Relaxed structures from a DFT study of GaAs (F-43m); in shear on (110) along [001]

They can include metastable forms, forms that only their symmetry keeps from distorting, and reference structures, such as a clean host or a free molecule. Many lattices were held, and may come from another functional.

The crystal (GaAs), relaxed in r2SCAN with its shear strain held at 1.4% and its other strains free:
{"group": "Cm", "cell": {"a": 6.897, "b": 4.01, "c": 4.011, "beta": 124.75}, "sites": [["As", "2a", 0.25, 0.5, 0.2512], ["Ga", "2a", 0.5, 0.5, 0.9988]]}

The crystal (GaAs), relaxed in r2SCAN with its shear strain held at 3.5% and its other strains free:
{"group": "Cm", "cell": {"a": 6.829, "b": 4.011, "c": 4.012, "beta": 123.95}, "sites": [["As", "2a", 0.2499, 0.5, 0.2531], ["Ga", "2a", 0.0001, 0, 0.9969]]}

The crystal (GaAs), relaxed in r2SCAN with its shear strain held at 7% and its other strains free:
{"group": "Cm", "cell": {"a": 6.712, "b": 4.017, "c": 4.023, "beta": 122.71}, "sites": [["As", "2a", 0.2495, 0.5, 0.256], ["Ga", "2a", 0.0005, 0, 0.994]]}

The crystal (GaAs), relaxed in r2SCAN with its shear strain held at 10.5% and its other strains free:
{"group": "Cm", "cell": {"a": 6.596, "b": 4.025, "c": 4.04, "beta": 121.55}, "sites": [["As", "2a", 0.249, 0.5, 0.2586], ["Ga", "2a", 0.001, 0, 0.9914]]}

The crystal (GaAs), relaxed in r2SCAN with its shear strain held at 14% and its other strains free:
{"group": "Cm", "cell": {"a": 6.476, "b": 4.041, "c": 4.064, "beta": 120.49}, "sites": [["As", "2a", 0.2481, 0.5, 0.2604], ["Ga", "2a", 0.0019, 0, 0.9896]]}

The crystal (GaAs), relaxed in r2SCAN with its shear strain held at 17.5% and its other strains free:
{"group": "Cm", "cell": {"a": 6.358, "b": 4.059, "c": 4.1, "beta": 119.59}, "sites": [["As", "2a", 0.2471, 0.5, 0.2623], ["Ga", "2a", 0.0029, 0, 0.9877]]}

The crystal (GaAs), relaxed in r2SCAN with its shear strain held at 21% and its other strains free:
{"group": "Cm", "cell": {"a": 6.236, "b": 4.087, "c": 4.145, "beta": 118.88}, "sites": [["As", "2a", 0.2456, 0.5, 0.2634], ["Ga", "2a", 0.0044, 0, 0.9866]]}

The crystal (GaAs), relaxed in r2SCAN with its shear strain held at 24.5% and its other strains free:
{"group": "Cm", "cell": {"a": 6.115, "b": 4.12, "c": 4.202, "beta": 118.41}, "sites": [["As", "2a", 0.244, 0.5, 0.2641], ["Ga", "2a", 0.006, 0, 0.9859]]}

The crystal (GaAs), relaxed in r2SCAN with its shear strain held at 28% and its other strains free:
{"group": "Cm", "cell": {"a": 5.993, "b": 4.156, "c": 4.285, "beta": 118.45}, "sites": [["As", "2a", 0.2426, 0.5, 0.2639], ["Ga", "2a", 0.0074, 0, 0.9861]]}

The crystal (GaAs), relaxed in r2SCAN with its shear strain held at 35% and its other strains free:
{"group": "Cm", "cell": {"a": 5.834, "b": 4.191, "c": 4.698, "beta": 122.83}, "sites": [["As", "2a", 0.2469, 0.5, 0.2597], ["Ga", "2a", 0.0031, 0, 0.9903]]}

The crystal (GaAs), relaxed in r2SCAN with its shear strain held at 33.25% and its other strains free:
{"group": "Cm", "cell": {"a": 5.849, "b": 4.197, "c": 4.541, "beta": 120.83}, "sites": [["As", "2a", 0.2439, 0.5, 0.2612], ["Ga", "2a", 0.0061, 0, 0.9888]]}

The crystal (GaAs), relaxed in r2SCAN with its shear strain held at 31.5% and its other strains free:
{"group": "Cm", "cell": {"a": 5.895, "b": 4.184, "c": 4.433, "beta": 119.58}, "sites": [["As", "2a", 0.2428, 0.5, 0.2622], ["Ga", "2a", 0.0072, 0, 0.9878]]}

The crystal (GaAs), relaxed in PBEsol with its shear strain held at 1.4% and its other strains free:
{"group": "Cm", "cell": {"a": 6.887, "b": 4.004, "c": 4.005, "beta": 124.75}, "sites": [["As", "2a", 0.25, 0.5, 0.2513], ["Ga", "2a", 0.5, 0.5, 0.9987]]}

The crystal (GaAs), relaxed in PBEsol with its shear strain held at 3.5% and its other strains free:
{"group": "Cm", "cell": {"a": 6.819, "b": 4.005, "c": 4.007, "beta": 123.96}, "sites": [["As", "2a", 0.2499, 0.5, 0.2534], ["Ga", "2a", 0.0001, 0, 0.9966]]}

The crystal (GaAs), relaxed in PBEsol with its shear strain held at 7% and its other strains free:
{"group": "Cm", "cell": {"a": 6.702, "b": 4.011, "c": 4.016, "beta": 122.71}, "sites": [["As", "2a", 0.2495, 0.5, 0.2564], ["Ga", "2a", 0.0005, 0, 0.9936]]}

The crystal (GaAs), relaxed in PBEsol with its shear strain held at 10.5% and its other strains free:
{"group": "Cm", "cell": {"a": 6.582, "b": 4.022, "c": 4.031, "beta": 121.54}, "sites": [["As", "2a", 0.2489, 0.5, 0.2591], ["Ga", "2a", 0.0011, 0, 0.9909]]}

The crystal (GaAs), relaxed in PBEsol with its shear strain held at 14% and its other strains free:
{"group": "Cm", "cell": {"a": 6.46, "b": 4.038, "c": 4.055, "beta": 120.49}, "sites": [["As", "2a", 0.248, 0.5, 0.2615], ["Ga", "2a", 0.002, 0, 0.9885]]}

The crystal (GaAs), relaxed in PBEsol with its shear strain held at 17.5% and its other strains free:
{"group": "Cm", "cell": {"a": 6.334, "b": 4.061, "c": 4.085, "beta": 119.58}, "sites": [["As", "2a", 0.2467, 0.5, 0.2637], ["Ga", "2a", 0.0033, 0, 0.9863]]}

The crystal (GaAs), relaxed in PBEsol with its shear strain held at 21% and its other strains free:
{"group": "Cm", "cell": {"a": 6.203, "b": 4.09, "c": 4.125, "beta": 118.86}, "sites": [["As", "2a", 0.2453, 0.5, 0.2656], ["Ga", "2a", 0.0047, 0, 0.9844]]}

The crystal (GaAs), relaxed in PBEsol with its shear strain held at 24.5% and its other strains free:
{"group": "Cm", "cell": {"a": 6.067, "b": 4.126, "c": 4.184, "beta": 118.54}, "sites": [["As", "2a", 0.2438, 0.5, 0.2669], ["Ga", "2a", 0.0062, 0, 0.9831]]}

The crystal (GaAs), relaxed in PBEsol with its shear strain held at 28% and its other strains free:
{"group": "Cm", "cell": {"a": 5.922, "b": 4.172, "c": 4.262, "beta": 118.72}, "sites": [["As", "2a", 0.2423, 0.5, 0.2681], ["Ga", "2a", 0.0077, 0, 0.9819]]}

The crystal (GaAs), relaxed in PBEsol with its shear strain held at 29.75% and its other strains free:
{"group": "Cm", "cell": {"a": 5.836, "b": 4.206, "c": 4.34, "beta": 119.72}, "sites": [["As", "2a", 0.2426, 0.5, 0.2687], ["Ga", "2a", 0.0074, 0, 0.9813]]}

The crystal (GaAs), relaxed in RPBE with its shear strain held at 1.4% and its other strains free:
{"group": "Cm", "cell": {"a": 7.063, "b": 4.106, "c": 4.107, "beta": 124.75}, "sites": [["As", "2a", 0.25, 0.5, 0.2512], ["Ga", "2a", 0, 0, 0.9988]]}

The crystal (GaAs), relaxed in RPBE with its shear strain held at 3.5% and its other strains free:
{"group": "Cm", "cell": {"a": 6.993, "b": 4.107, "c": 4.109, "beta": 123.96}, "sites": [["As", "2a", 0.2499, 0.5, 0.2528], ["Ga", "2a", 0.0001, 0, 0.9972]]}

The crystal (GaAs), relaxed in RPBE with its shear strain held at 7% and its other strains free:
{"group": "Cm", "cell": {"a": 6.875, "b": 4.113, "c": 4.12, "beta": 122.72}, "sites": [["As", "2a", 0.2495, 0.5, 0.2553], ["Ga", "2a", 0.0005, 0, 0.9947]]}

The crystal (GaAs), relaxed in RPBE with its shear strain held at 10.5% and its other strains free:
{"group": "Cm", "cell": {"a": 6.757, "b": 4.122, "c": 4.14, "beta": 121.56}, "sites": [["As", "2a", 0.2489, 0.5, 0.2575], ["Ga", "2a", 0.0011, 0, 0.9925]]}

The crystal (GaAs), relaxed in RPBE with its shear strain held at 14% and its other strains free:
{"group": "Cm", "cell": {"a": 6.641, "b": 4.136, "c": 4.167, "beta": 120.5}, "sites": [["As", "2a", 0.248, 0.5, 0.2594], ["Ga", "2a", 0.002, 0, 0.9906]]}

The crystal (GaAs), relaxed in RPBE with its shear strain held at 17.5% and its other strains free:
{"group": "Cm", "cell": {"a": 6.52, "b": 4.159, "c": 4.203, "beta": 119.59}, "sites": [["As", "2a", 0.2467, 0.5, 0.2606], ["Ga", "2a", 0.0033, 0, 0.9894]]}

The crystal (GaAs), relaxed in RPBE with its shear strain held at 21% and its other strains free:
{"group": "Cm", "cell": {"a": 6.402, "b": 4.184, "c": 4.251, "beta": 118.85}, "sites": [["As", "2a", 0.2453, 0.5, 0.2615], ["Ga", "2a", 0.0047, 0, 0.9885]]}

The crystal (GaAs), relaxed in RPBE with its shear strain held at 24.5% and its other strains free:
{"group": "Cm", "cell": {"a": 6.289, "b": 4.212, "c": 4.319, "beta": 118.43}, "sites": [["As", "2a", 0.2439, 0.5, 0.2615], ["Ga", "2a", 0.0061, 0, 0.9885]]}

The crystal (GaAs), relaxed in RPBE with its shear strain held at 31.5% and its other strains free:
{"group": "Cm", "cell": {"a": 6.132, "b": 4.254, "c": 4.568, "beta": 119.16}, "sites": [["As", "2a", 0.2421, 0.5, 0.2565], ["Ga", "2a", 0.0079, 0, 0.9935]]}

The crystal (GaAs), relaxed in RPBE with its shear strain held at 28% and its other strains free:
{"group": "Cm", "cell": {"a": 6.19, "b": 4.241, "c": 4.414, "beta": 118.41}, "sites": [["As", "2a", 0.2424, 0.5, 0.2601], ["Ga", "2a", 0.0076, 0, 0.9899]]}
